Relaxed structures: InAu2Bi

One point defect at a time was put into InAu2Bi: In vacancy; Au-on-Bi antisite. The perfect cell has 32 atoms. Its lattice was held, and the atoms relaxed.

InAu2Bi (Pmmn), relaxed in r2SCAN:
{"group": "Pmmn", "origin": 2, "cell": {"a": 4.405, "b": 5.556, "c": 7.86}, "sites": [["Au", "4e", 0.25, 0.502, 0.7673], ["Bi", "2b", 0.25, 0.75, 0.4186], ["In", "2a", 0.25, 0.25, 0.0819]]}

InAu2Bi (Pmmn), relaxed in r2SCAN+rVV10:
{"group": "Pmmn", "origin": 2, "cell": {"a": 4.375, "b": 5.533, "c": 7.811}, "sites": [["Au", "4e", 0.25, 0.5019, 0.7672], ["Bi", "2b", 0.25, 0.75, 0.419], ["In", "2a", 0.25, 0.25, 0.0816]]}

A neutral In vacancy in InAu2Bi (Pmmn), 32-atom cell, relaxed in r2SCAN:
{"group": "Fmm2", "cell": {"a": 11.112, "b": 17.62, "c": 15.721}, "sites": [["Au", "8d", 0.1254, 0, 0.376], ["Au", "8d", 0.1275, 0, 0.8861], ["Au", "16e", 0.1223, 0.1277, 0.6164], ["Au", "16e", 0.1247, 0.1249, 0.1172], ["Au", "16e", 0.1265, 0.2453, 0.8848], ["Bi", "8b", 0.25, 0.25, 0.2136], ["Bi", "8c", 0, 0.1227, 0.7883], ["Bi", "8c", 0, 0.1273, 0.2933], ["Bi", "8d", 0.2418, 0, 0.7039], ["In", "4a", 0, 0, 0.0422], ["In", "8c", 0, 0.2491, 0.0406], ["In", "16e", 0.2392, 0.1229, 0.46]]}

A neutral In vacancy in InAu2Bi (Pmmn), 32-atom cell, relaxed in PBEsol:
{"group": "Fmm2", "cell": {"a": 11.012, "b": 17.507, "c": 15.605}, "sites": [["Au", "8d", 0.125, 0, 0.3762], ["Au", "8d", 0.1272, 0, 0.8855], ["Au", "16e", 0.1226, 0.127, 0.6172], ["Au", "16e", 0.1249, 0.1251, 0.1174], ["Au", "16e", 0.1262, 0.2458, 0.884], ["Bi", "8b", 0.25, 0.25, 0.2132], ["Bi", "8c", 0, 0.1227, 0.7881], ["Bi", "8c", 0, 0.1272, 0.2921], ["Bi", "8d", 0.243, 0, 0.7056], ["In", "4a", 0, 0, 0.0424], ["In", "8c", 0, 0.2496, 0.0408], ["In", "16e", 0.2398, 0.1231, 0.4598]]}

A neutral Au-on-Bi antisite in InAu2Bi (Pmmn), 32-atom cell, relaxed in r2SCAN:
{"group": "Fmm2", "cell": {"a": 11.112, "b": 17.62, "c": 15.721}, "sites": [["Au", "4a", 0, 0, 0.4616], ["Au", "8d", 0.1226, 0, 0.6255], ["Au", "8d", 0.1241, 0, 0.1334], ["Au", "16e", 0.124, 0.2484, 0.135], ["Au", "16e", 0.1246, 0.1186, 0.3703], ["Au", "16e", 0.1261, 0.1262, 0.8649], ["Bi", "4a", 0, 0, 0.959], ["Bi", "8c", 0, 0.2481, 0.4602], ["Bi", "16e", 0.25, 0.1253, 0.0399], ["In", "8b", 0.25, 0.25, 0.293], ["In", "8c", 0, 0.1236, 0.2123], ["In", "8c", 0, 0.1242, 0.7069], ["In", "8d", 0.2473, 0, 0.7884]]}

A neutral Au-on-Bi antisite in InAu2Bi (Pmmn), 32-atom cell, relaxed in PBEsol:
{"group": "Fmm2", "cell": {"a": 11.012, "b": 17.507, "c": 15.605}, "sites": [["Au", "4a", 0, 0, 0.4623], ["Au", "8d", 0.1229, 0, 0.6244], ["Au", "8d", 0.1243, 0, 0.1326], ["Au", "16e", 0.1241, 0.2486, 0.1345], ["Au", "16e", 0.1246, 0.1178, 0.3708], ["Au", "16e", 0.1258, 0.1262, 0.8659], ["Bi", "4a", 0, 0, 0.9599], ["Bi", "8c", 0, 0.2477, 0.4605], ["Bi", "16e", 0.2498, 0.1255, 0.5392], ["In", "8b", 0.25, 0.25, 0.2936], ["In", "8c", 0, 0.1237, 0.2122], ["In", "8c", 0, 0.124, 0.707], ["In", "8d", 0.246, 0, 0.7878]]}

A neutral Au-on-Bi antisite in InAu2Bi (Pmmn), 32-atom cell, relaxed in r2SCAN+rVV10:
{"group": "Fmm2", "cell": {"a": 11.066, "b": 17.498, "c": 15.622}, "sites": [["Au", "4a", 0, 0, 0.0379], ["Au", "8d", 0.1228, 0, 0.8746], ["Au", "8d", 0.1242, 0, 0.3667], ["Au", "16e", 0.124, 0.2485, 0.3649], ["Au", "16e", 0.1247, 0.1181, 0.1298], ["Au", "16e", 0.1259, 0.1263, 0.6349], ["Bi", "4a", 0, 0, 0.5408], ["Bi", "8c", 0, 0.2477, 0.0398], ["Bi", "16e", 0.25, 0.1254, 0.4604], ["In", "8b", 0.25, 0.25, 0.2068], ["In", "8c", 0, 0.1235, 0.2877], ["In", "8c", 0, 0.1241, 0.7931], ["In", "8d", 0.2463, 0, 0.712]]}
